Relaxed surfaces of HfNbO4 (P-1)

Miller indices refer to the conventional cell with roughly a = 5.1 Å, b = 7.3 Å, c = 7.4 Å, alpha = 87.9°, beta = 82.0°, gamma = 82.5°. A slab's termination, or an adsorbate's site, needn't be the most stable one. Unless it was free, the lattice is the bulk crystal's, which may come from another functional.

A (102) slab (12 Hf, 12 Nb and 48 O atoms, net moment 11.9 μB), relaxed in RPBE:
72
Lattice="7.4438 0 0 -1.1065 11.8095 0 0 0 23.9215" pbc="T T F"
O 6.196 0.757 7.496
O 1.816 6.472 7.553
O 1.197 3.581 7.947
O 0.62 9.177 8.039
O 4.366 9.465 7.951
O 4.759 3.222 8.101
Nb 6.871 2.249 8.396
O 3.601 0.554 8.515
O 1.207 1.2 8.52
Hf 2.589 8.17 8.459
O 6.785 6.369 8.612
O 4.37 7.011 8.555
Nb 2.838 2.536 8.725
Hf 6.018 8.389 8.7
Nb 5.109 5.069 8.93
Nb 1.117 5.399 8.925
Hf 0.834 11.087 8.967
Hf 4.251 11.332 9.006
O 3.075 4.613 9.441
O 6.281 10.519 9.426
O 6.794 4.036 9.709
O 2.533 10.026 9.689
O 6.069 1.322 9.988
O 1.793 7.194 10.007
O 2.595 2.379 10.69
O 5.813 8.335 10.697
O 0.74 11.472 11.018
O 5.044 5.567 11.066
O 1.248 5.061 11.253
O 4.412 11.001 11.267
Hf 3.306 4.231 11.567
Nb 6.442 10.179 11.577
Hf 6.761 4.396 11.838
O 0.758 9.101 11.841
O 4.999 3.093 11.907
Nb 2.413 10.316 11.906
Nb 5.845 1.223 12.016
O 3.259 8.446 12.014
O 0.057 2.439 12.08
Hf 1.497 7.143 12.084
Nb 1.816 1.36 12.344
Hf 4.952 7.309 12.355
O 3.846 0.539 12.654
O -0.434 6.478 12.668
O 0.075 0.067 12.903
O 3.214 5.972 12.855
O 2.445 3.204 13.225
O 5.664 9.161 13.231
O 6.465 4.346 13.915
O 2.189 10.217 13.933
O 5.726 1.513 14.232
O 1.464 7.504 14.213
O 1.977 1.02 14.496
O 5.183 6.926 14.481
Hf 4.007 0.208 14.915
Hf -0.02 0.453 14.954
Nb -0.302 6.14 14.997
Nb 3.149 6.47 14.992
Hf 2.24 3.151 15.221
Nb 5.42 9.003 15.197
O 1.473 5.17 15.31
O 3.889 4.528 15.367
O -0.393 10.34 15.401
O 4.657 10.985 15.406
Hf 5.669 3.369 15.462
Nb 1.387 9.29 15.525
O 3.499 8.317 15.821
O 0.195 2.363 15.882
O 3.893 2.074 15.97
O -0.382 7.958 15.974
O 6.442 5.067 16.368
O 2.062 10.783 16.425

A (102) slab with H added as an adsorbate (1 H, 12 Hf, 12 Nb and 48 O atoms, net moment 10.9 μB), relaxed in RPBE with the first 36 atoms held:
73
Lattice="7.4438 0 0 -1.1065 11.8095 0 0 0 23.9215" pbc="T T F"
O 6.196 0.757 6.246
O 1.816 6.472 6.303
O 1.197 3.581 6.697
O 4.366 9.465 6.701
O 0.62 9.177 6.789
O 4.759 3.222 6.851
Nb 6.871 2.249 7.146
Hf 2.589 8.17 7.209
O 3.601 0.554 7.265
O 1.207 1.2 7.27
O 4.37 7.011 7.305
O 6.785 6.369 7.362
Nb 2.838 2.536 7.475
Hf 6.018 8.389 7.45
Nb 5.109 5.069 7.68
Nb 1.117 5.399 7.675
Hf 0.834 11.087 7.717
Hf 4.251 11.332 7.756
O 3.075 4.613 8.191
O 6.281 10.519 8.176
O 2.533 10.026 8.439
O 6.794 4.036 8.459
O 6.069 1.322 8.738
O 1.793 7.194 8.757
O 2.595 2.379 9.44
O 5.813 8.335 9.447
O 5.044 5.567 9.816
O 0.74 11.472 9.768
O 1.248 5.061 10.003
O 4.412 11.001 10.017
Hf 3.306 4.231 10.317
Nb 6.442 10.179 10.327
Hf 6.761 4.396 10.588
O 0.758 9.101 10.591
O 4.999 3.093 10.657
Nb 2.413 10.316 10.656
Nb 5.84 1.226 10.766
O 0.056 2.441 10.83
O 3.263 8.471 10.781
Hf 1.517 7.129 10.852
Nb 1.815 1.364 11.087
Hf 4.927 7.281 11.111
O 3.843 0.544 11.394
O 3.218 5.995 11.511
O -0.439 6.489 11.451
O 0.075 0.071 11.651
O 2.447 3.199 11.967
O 5.653 9.165 11.992
O 6.429 4.347 12.66
O 2.136 10.243 12.676
O 5.721 1.522 12.973
O 1.528 7.483 12.997
O 1.969 1.035 13.237
O 5.085 6.944 13.25
Hf 3.995 0.222 13.668
Hf -0.022 0.464 13.705
Nb -0.338 6.135 13.751
Nb 5.414 9.035 13.928
Hf 2.224 3.154 13.965
O 1.439 5.137 14.01
Nb 3.074 6.461 13.994
O 3.863 4.534 14.112
O 4.657 11.004 14.137
Hf 5.65 3.365 14.21
O -0.398 10.358 14.186
Nb 1.409 9.307 14.275
O 3.516 8.476 14.455
O 0.178 2.367 14.628
O 3.888 2.081 14.713
O -0.419 7.976 14.666
O 6.422 5.063 15.114
O 2.063 10.826 15.168
H 2.887 6.406 15.753

A (102) slab with N added as an adsorbate (12 Hf, 1 N, 12 Nb and 48 O atoms, net moment 9 μB), relaxed in RPBE with the first 36 atoms held:
73
Lattice="7.4438 0 0 -1.1065 11.8095 0 0 0 23.9215" pbc="T T F"
O 6.196 0.757 6.246
O 1.816 6.472 6.303
O 1.197 3.581 6.697
O 4.366 9.465 6.701
O 0.62 9.177 6.789
O 4.759 3.222 6.851
Nb 6.871 2.249 7.146
Hf 2.589 8.17 7.209
O 3.601 0.554 7.265
O 1.207 1.2 7.27
O 4.37 7.011 7.305
O 6.785 6.369 7.362
Nb 2.838 2.536 7.475
Hf 6.018 8.389 7.45
Nb 5.109 5.069 7.68
Nb 1.117 5.399 7.675
Hf 0.834 11.087 7.717
Hf 4.251 11.332 7.756
O 3.075 4.613 8.191
O 6.281 10.519 8.176
O 2.533 10.026 8.439
O 6.794 4.036 8.459
O 6.069 1.322 8.738
O 1.793 7.194 8.757
O 2.595 2.379 9.44
O 5.813 8.335 9.447
O 5.044 5.567 9.816
O 0.74 11.472 9.768
O 1.248 5.061 10.003
O 4.412 11.001 10.017
Hf 3.306 4.231 10.317
Nb 6.442 10.179 10.327
Hf 6.761 4.396 10.588
O 0.758 9.101 10.591
O 4.999 3.093 10.657
Nb 2.413 10.316 10.656
Nb 5.834 1.237 10.773
Hf 1.519 7.13 10.844
O 3.278 8.492 10.751
O 0.053 2.468 10.887
Nb 1.818 1.371 11.087
Hf 4.902 7.259 11.113
O 3.837 0.556 11.365
O 3.207 5.999 11.463
O -0.422 6.46 11.48
O 0.075 0.073 11.66
O 2.492 3.197 11.976
O 5.67 9.177 11.973
O 6.142 4.399 12.669
O 2.101 10.284 12.672
O 1.646 7.615 12.928
O 5.703 1.539 12.971
O 1.944 1.06 13.247
O 5.064 6.932 13.204
Hf 3.967 0.2 13.636
Hf -0.016 0.469 13.715
O 1.213 5.11 13.685
Nb -0.491 6.102 13.771
Nb 5.476 9.107 13.869
Hf 2.14 3.18 13.952
Nb 2.854 6.542 14.118
O 4.678 11.035 14.058
Hf 5.553 3.327 14.231
O 3.683 8.668 14.321
O -0.41 10.378 14.325
O 3.606 4.607 14.43
Nb 1.559 9.188 14.451
O 0.101 2.424 14.621
O -0.492 7.915 14.577
O 3.848 2.103 14.669
O 6.303 5.076 15.15
O 2.126 10.827 15.176
N 2.014 7.339 15.493
